Relaxed structures from a DFT study of an O vacancy near the interface of amorphous Al2O3 on amorphous In3GaZn2O8

They can include metastable forms and reference structures, such as a clean host or a free molecule. Learned potentials proposed many of the starting structures, and made any amorphous part.

A periodic cell (Al104Ga20In60O315Zn40, charge +1, net moment 1 μB), relaxed in HSE06:
539
Lattice="11 11 0 -11 11 0 0 0 26.1985" pbc="T T T"
O 7.54 9.458 0.237
O 0.334 10.062 0.208
O 0.319 21.042 0.196
O -3.456 9.469 0.252
In -2.762 3.522 0.402
In -2.753 14.521 0.402
O -5.473 7.182 0.601
O 5.529 7.172 0.59
In 2.58 3.752 0.668
In 2.587 14.747 0.657
Zn -4.072 11.227 0.807
Zn 6.938 11.216 0.81
Zn -7.406 11.341 0.778
Zn 3.601 11.332 0.766
O -1.749 5.163 1.02
Ga -5.257 5.303 1.041
O -1.762 16.169 1.019
Ga -5.261 16.296 1.047
In 3.468 7.465 1.092
O 1.319 7.711 1.133
In -1.61 9.092 1.083
O 6 14.19 1.134
In 3.461 18.462 1.09
O 1.309 18.698 1.129
In -1.62 20.074 1.073
O -5 14.2 1.15
O 3.87 5.221 1.42
In 0.105 6.012 1.415
O 3.873 16.217 1.411
In 0.101 16.997 1.416
Zn 0.051 2.417 1.615
Zn 0.066 13.406 1.617
O -1.82 2.255 1.715
O -7.734 9.667 1.742
O 3.274 9.669 1.745
O -1.805 13.253 1.708
Zn -9.672 9.699 1.942
O -7.697 13.034 1.923
O 3.304 13.028 1.916
Zn 1.337 9.707 1.954
O 1.051 3.969 2.275
O 1.053 14.973 2.268
O -1.528 7.484 2.4
O -5.139 11.125 2.436
O 5.862 11.126 2.431
O -1.539 18.48 2.4
O -2.134 10.495 2.585
O 8.855 10.49 2.568
O -10.135 11.788 2.563
O 0.872 11.788 2.576
O -4.461 5.669 2.743
Zn -2.52 5.718 2.722
Zn -2.533 16.722 2.724
In -5.641 13.124 2.779
In 5.366 13.126 2.772
O -4.472 16.671 2.751
O -7.085 7.26 3.142
O 3.92 7.263 3.148
Zn 4.131 5.168 3.422
Zn 4.128 16.17 3.418
Zn -2.121 2.703 3.549
Ga -0.664 11.082 3.509
Ga 10.326 11.082 3.487
Ga -8.655 12.529 3.474
Ga 2.357 12.529 3.479
Zn -2.117 13.7 3.54
O 0.58 6.496 3.607
In -6.735 9.437 3.57
O 0.258 9.434 3.637
In 4.264 9.436 3.58
O 0.568 17.491 3.606
O 0.245 20.431 3.624
O -1.554 4.488 4.026
O -3.833 12.956 3.951
O 7.163 12.953 3.955
O -1.557 15.487 4.018
Ga -0.787 7.727 4.111
Ga -0.8 18.725 4.109
O -4.862 8.929 4.197
O 6.138 8.928 4.196
In -3.737 10.695 4.155
In 7.259 10.695 4.158
O -6.265 14.501 4.189
O 4.738 14.504 4.178
In 0.653 4.432 4.314
Zn 2.326 7.092 4.297
O -7.474 11.338 4.284
O 3.526 11.333 4.294
In 0.652 15.425 4.31
Zn 2.313 18.091 4.279
O -0.969 1.458 4.616
In -4.559 6.898 4.571
In 6.428 6.901 4.581
O -0.957 12.472 4.622
O 2.672 5.257 4.834
O 2.668 16.261 4.832
O 1.77 2.57 4.882
O 1.775 13.571 4.885
O -2.453 7.139 4.995
O -2.462 18.129 4.994
O -8.068 8.692 5.212
O 2.949 8.686 5.236
Zn 1.193 9.479 5.389
Zn 1.174 20.482 5.374
O -2.18 10.17 5.598
O 8.808 10.159 5.604
In -4.682 13.881 5.618
In 6.311 13.877 5.62
O -4.134 4.989 5.678
O -4.143 15.989 5.679
O -0.16 8.096 5.894
O -0.171 19.093 5.888
Zn -6.664 11.507 6.031
O -4.642 11.499 5.997
Zn 4.331 11.496 6.05
O 6.35 11.488 6.001
In -2.041 15.979 6.049
In -2.036 4.975 6.062
In 3.122 3.865 6.21
O -5.829 6.926 6.244
In 3.12 14.876 6.216
O 0.107 4.86 6.288
O 5.175 6.938 6.272
O 0.103 15.842 6.285
Zn 1.156 1.584 6.521
In -1.85 12.042 6.488
In 9.148 12.033 6.49
Zn 1.163 12.587 6.526
O -6.473 13.383 6.616
O 4.515 13.383 6.608
O -2.891 2.94 6.759
In -2.118 8.404 6.824
O -2.879 13.943 6.756
In -2.133 19.395 6.834
O -9.854 10.649 6.861
O 1.181 10.651 6.871
Zn 0.372 6.575 7.07
In -7.123 8.23 7.081
In 3.893 8.248 7.126
Zn 0.366 17.564 7.053
Zn -5.144 5.462 7.301
Zn -5.139 16.464 7.311
O -0.41 2.037 7.483
O -0.397 12.985 7.524
O -1.662 6.42 7.646
O -6.666 10.267 7.578
O 4.323 10.277 7.612
O -1.662 17.409 7.635
O 2.123 2.816 7.744
O 2.122 13.827 7.751
O 1.773 18.75 7.846
O 1.779 7.762 7.874
O 7.175 8.735 7.987
O -3.822 8.765 7.957
In -4.562 10.772 8.003
In 6.446 10.75 8.008
O 4.165 4.704 8.069
O 4.174 15.7 8.075
Ga 0.929 9.47 8.224
Ga 0.9 20.45 8.201
O 8.366 11.549 8.415
O -2.649 11.559 8.414
In -7.002 13.522 8.697
In 4.007 13.527 8.695
O -0.821 9.161 8.801
O -0.839 20.126 8.793
O -4.185 4.843 8.928
O 5.959 12.708 8.93
In -3.217 13.777 8.852
In 7.779 13.768 8.853
O -4.185 15.811 8.922
O -5.046 12.707 8.959
In 0.356 2.992 9.102
In 0.369 14.009 9.104
O -6.629 7.986 9.16
O 4.377 8.008 9.223
Zn -2.374 16.588 9.245
Zn -2.359 5.594 9.265
O -1.576 3.833 9.719
O -1.557 14.843 9.714
Zn 2.24 7.525 9.825
In -4.466 8.083 9.797
O -9.199 9.628 9.804
O 1.828 9.648 9.837
In -7.08 10.062 9.771
Zn 2.253 18.505 9.796
In 6.548 8.134 9.88
In 3.962 10.087 9.856
O -7.725 12.022 9.932
In 4.76 5.24 10.022
O 3.288 12.051 9.975
In 4.815 16.209 10.042
O -4.969 10.087 10.235
O 6.069 10.162 10.198
In -1.724 11.112 10.191
In 9.265 11.079 10.21
O -0.116 1.289 10.332
Ga -0.871 19.046 10.342
O 1.766 3.797 10.373
O -2.52 7.207 10.419
Ga -0.884 8.085 10.353
O -0.121 12.335 10.38
O 1.791 14.758 10.403
O -2.517 18.179 10.424
O 0.485 6.94 10.645
Zn -9.458 11.431 10.647
O 0.511 17.915 10.627
Zn 1.533 11.445 10.658
O -6.446 14.288 10.713
O 4.607 14.259 10.704
O -3.03 12.71 10.904
Zn 5.948 12.65 10.931
O 7.964 12.676 10.901
Zn -5.051 12.812 10.962
O 3.2 17.32 11.025
O 3.166 6.333 11.051
O 5.973 6.495 11.141
O -5.015 6.534 11.154
O -1.169 9.55 11.534
O -1.189 20.488 11.542
Ga 2.977 13.806 11.563
Ga -8.085 13.859 11.567
In 1.352 5.361 11.841
In 1.425 16.348 11.829
In -1.808 2.979 11.889
O -7.343 9.473 11.928
In -1.756 13.983 11.89
O 3.72 9.519 12.023
Zn -3.162 6.469 12.202
Zn -3.166 17.4 12.164
In -6.544 7.47 12.299
In 4.461 7.468 12.299
Zn -5.442 10.293 12.329
O 2.112 12.335 12.303
O -8.899 12.358 12.289
O -0.16 3.963 12.438
O -0.189 15.091 12.456
O -3.037 4.587 12.635
O -5.626 12.125 12.637
O -3.101 15.523 12.626
O 6.226 8.527 12.724
O 5.354 12.209 12.7
O 2.818 4.171 12.842
O -4.845 8.579 12.821
Zn 5.522 10.32 12.765
O 2.924 15.143 12.826
O -0.968 1.392 13.315
Ga -1.088 9.027 13.326
O -0.944 12.472 13.345
Ga -1.082 19.927 13.321
O -2.359 7.695 13.535
Ga 0.849 1.452 13.594
Ga 0.876 12.437 13.615
O -2.308 18.525 13.559
In 2.475 9.443 13.684
In -8.514 9.462 13.65
O 0.605 8.425 13.782
O 0.624 19.399 13.79
O 0.798 5.711 13.989
O 3.402 7.524 14.02
O 0.992 16.71 13.996
O 3.411 18.552 14.02
Al -0.045 4.21 14.158
Ga 5.926 13.009 14.222
O -5.504 14.623 14.175
Al -3.814 15.108 14.16
Al 0.088 15.247 14.161
Al -3.474 4.204 14.3
Ga -5.067 12.717 14.265
O 5.701 14.854 14.262
Zn 3.735 4.31 14.432
Zn 3.885 15.461 14.361
O -3.323 13.43 14.492
O 7.73 13.4 14.452
In 7.122 8.529 14.593
In -3.891 8.71 14.629
O -9.626 10.971 14.56
O 1.404 10.977 14.598
O 0.952 2.887 14.749
O 6.351 10.461 14.687
O 1.073 13.902 14.709
O 9.393 9.895 14.837
O -4.463 10.728 14.787
O -1.544 10.014 14.858
Al 0.707 7.105 14.966
Al 0.774 18.088 14.985
O -1.546 4.462 15.059
In 9.155 12.059 15.211
In -1.844 12.152 15.245
O -1.232 15.495 15.287
O -3.766 16.555 15.27
O -3.699 5.685 15.374
O -7.916 9.402 15.731
O 3.07 9.357 15.757
O 4.037 5.724 15.915
O -0.842 7.277 15.886
Al 3.625 7.595 15.858
O 5.634 7.622 15.939
Al -7.326 7.666 15.851
O 4.106 16.798 15.889
Al -2.086 16.941 15.87
O -0.795 18.209 15.888
Al -2.015 5.934 15.962
O -5.34 7.728 15.953
O -5.814 12.529 16.015
O 5.294 12.565 15.966
O 1.9 6.852 16.209
O 1.966 17.893 16.243
O 2.989 3.508 16.308
Al -1.227 9.005 16.322
Al -9.176 10.523 16.264
Al 1.851 10.527 16.304
Al 6.168 11.044 16.316
O 3.098 14.537 16.282
Al -1.235 19.92 16.312
Al 5.754 5.806 16.371
Al -5.188 5.892 16.402
Al 1.204 2.625 16.516
Al -4.776 11.159 16.46
Al 1.352 13.662 16.456
O 8.073 8.387 16.614
O -0.556 13.154 16.648
O -0.618 2.054 16.687
Al 2.354 5.179 16.721
O -2.937 8.673 16.66
Al 2.502 16.228 16.701
O 7.854 11.372 16.799
O -3.156 11.739 16.927
O -8.968 12.13 16.913
O 2.079 12.155 16.924
O 0.29 20.697 16.931
O 0.303 9.734 16.953
Al -6.499 13.827 16.996
Al 4.603 13.87 16.985
O 0.831 15.353 17.049
O 0.64 4.304 17.054
Al -0.918 14.827 17.135
O -5.235 15.1 17.186
O 5.758 15.212 17.245
Al -1.221 3.569 17.402
O 5.507 9.807 17.387
O -5.474 9.877 17.429
O -2.252 16.007 17.442
O -2.098 5.154 17.549
Al 6.523 8.232 17.484
Al -4.448 8.311 17.518
O 8.04 13.878 17.834
O 3.843 7.732 17.864
O -7.097 7.784 17.876
O -4.339 6.452 17.959
O -4.409 17.344 17.966
Al -3.717 4.458 18.126
O -8.413 10.249 18.244
O 2.593 10.264 18.23
Al -3.812 15.477 18.165
Al 4.079 9.392 18.327
Al 7.917 12.221 18.347
Al -6.895 9.439 18.358
O 2.533 5.302 18.467
Al -3.155 12.396 18.546
O -6.844 13.047 18.519
O 4.2 13.064 18.483
O 2.692 16.335 18.463
Al 0.834 9.644 18.693
Al 0.836 20.603 18.674
O 1.406 2.576 18.832
Al -8.499 12.122 18.75
Al 2.522 12.154 18.753
O 1.42 13.639 18.86
Al 2.693 6.964 18.963
O -1.035 14.431 18.987
Al 2.768 18.003 18.963
Al 1.089 4.373 19.103
O 6.453 11.609 19.144
Al 1.311 15.416 19.13
O 1.321 18.958 19.123
O -0.814 3.502 19.198
O 1.319 8.015 19.168
O 6.81 8.513 19.236
O -4.594 11.619 19.216
O -4.195 8.567 19.281
O -0.845 9.129 19.296
O -0.839 20.066 19.278
O -1.708 11.928 19.427
O 9.323 11.879 19.366
O 0.065 16.652 19.406
O 0.035 5.77 19.459
O 0.78 11.271 19.524
Al -0.163 12.918 19.491
Al -0.134 1.858 19.556
O -10.231 11.205 19.561
Al -3.796 6.835 19.701
Al -3.791 17.8 19.698
O -3.509 4.77 19.875
Al -0.346 7.461 19.913
O -3.532 15.716 19.892
Al -1.564 15.953 19.904
O -2.056 17.735 19.915
Al -0.324 18.38 19.859
Al -1.574 5.064 19.955
O -2.083 6.834 20.025
Al -5.989 12.562 20.033
Al 5.072 12.563 19.979
O 4.516 9.377 20.121
O -6.489 9.386 20.158
Al -4.657 10.012 20.332
Al 6.358 9.998 20.271
Al 9.482 10.342 20.252
Al -1.554 10.377 20.277
O 3.336 11.909 20.418
O -7.704 11.881 20.453
O 3.424 6.787 20.556
O 3.422 17.82 20.585
O 1.817 4.328 20.918
O -5.081 6.415 20.877
O 5.925 6.401 20.876
O 1.889 15.35 20.93
O 7.959 10.201 21.034
O -5.13 13.85 21.008
O 5.905 13.857 20.977
O -3.058 10.253 21.089
O 0.411 12.961 21.245
O 0.422 1.908 21.289
Al -6.175 7.796 21.317
Al 4.811 7.783 21.294
Al 6.131 15.66 21.331
Al 0.929 11.242 21.442
O -5.476 11.387 21.43
O 5.562 11.385 21.37
Al -4.904 15.647 21.356
O -8.967 9.809 21.54
O 2.041 9.857 21.524
Al -7.248 10.468 21.519
Al 3.77 10.49 21.474
Al -10.063 11.195 21.467
O -1.18 4.662 21.634
O 0.125 7.458 21.628
O -1.165 15.603 21.595
O 0.144 18.388 21.575
Al 2.916 5.517 21.66
O -0.606 10.448 21.732
O 10.389 10.415 21.737
Al 2.962 16.544 21.703
O 6.147 8.809 21.943
O -4.847 8.819 21.98
Al 1.339 3.114 22.101
Al 1.362 14.118 22.088
O 4.329 4.59 22.233
O 4.366 15.596 22.241
Al -4.517 12.693 22.336
Al 6.5 12.693 22.306
Al 1.668 8.189 22.383
Al 1.664 19.16 22.383
Al 0.083 5.783 22.526
Al 0.091 16.756 22.507
O -7.394 8.321 22.584
O 3.595 8.314 22.564
Al 7.529 9.6 22.634
Al -3.471 9.611 22.676
O -2.86 13.314 22.703
O 8.153 13.317 22.695
O -3.837 4.877 22.84
O 1.858 6.336 22.805
O -3.842 15.866 22.838
O 1.866 17.331 22.83
Al -2.196 4.13 22.987
O -8.28 13.431 23.033
O 2.743 13.434 23.011
Al -2.191 15.127 22.974
O 0.607 4.07 23.341
O -7.066 10.925 23.319
O 3.96 10.933 23.277
O 0.62 15.07 23.327
Al -0.574 10.024 23.422
O -10.01 11.405 23.436
O 0.993 11.455 23.408
Al -0.586 21.007 23.43
O -2.045 8.928 23.468
O 7.003 11.098 23.539
Al -6.892 14.405 23.535
Al 4.135 14.397 23.523
O -2.061 19.909 23.453
O -4.005 11.107 23.577
O -5.451 13.389 23.709
O 5.567 13.375 23.692
O -1.247 16.895 23.703
O -1.223 5.911 23.758
O 0.69 19.789 23.843
O 0.721 8.839 23.857
Al -8.391 11.873 23.897
Al 2.627 11.868 23.865
O 4.975 6.468 24.048
O -6.024 6.479 24.059
Al -4.487 5.787 24.236
Al -6.894 7.941 24.216
Al 4.102 7.928 24.197
Al -4.492 16.771 24.236
Al 5.391 10.818 24.328
Al -2.459 12.54 24.268
Al 8.538 12.537 24.261
Al -1.792 7.404 24.411
Al -5.623 10.83 24.354
Al -1.798 18.385 24.392
O -1.679 3.374 24.605
O -1.183 11.338 24.561
O 9.803 11.327 24.561
O -1.662 14.369 24.599
O -3.487 7.145 24.831
O -5.654 9.126 24.823
O 5.351 9.113 24.794
O -3.486 18.12 24.83
Al 0.056 3.832 24.975
Al 0.074 14.817 24.965
O 2.784 8.053 25.34
O -7.015 14.393 25.316
O 3.997 14.378 25.303
O 2.775 19.058 25.343
Al 0.496 0.588 25.366
Al 0.518 11.591 25.355
O 2.333 11.59 25.537
O -4.424 4.65 25.59
Al 0.984 8.415 25.618
O -8.688 11.615 25.569
O 7.444 12.79 25.644
Al -5.332 13.593 25.603
Al 5.669 13.563 25.595
O -4.439 15.625 25.583
Al 0.97 19.392 25.61
O -3.555 12.801 25.651
O -0.773 7.786 25.787
Al -4.494 8.228 25.82
Al 6.504 8.217 25.802
O -5.831 11.773 25.846
O 5.174 11.752 25.826
O -0.785 18.758 25.776
O 0.412 2.307 25.854
O 0.448 13.306 25.854
O 1.01 4.92 25.982
O 1.011 15.917 25.972
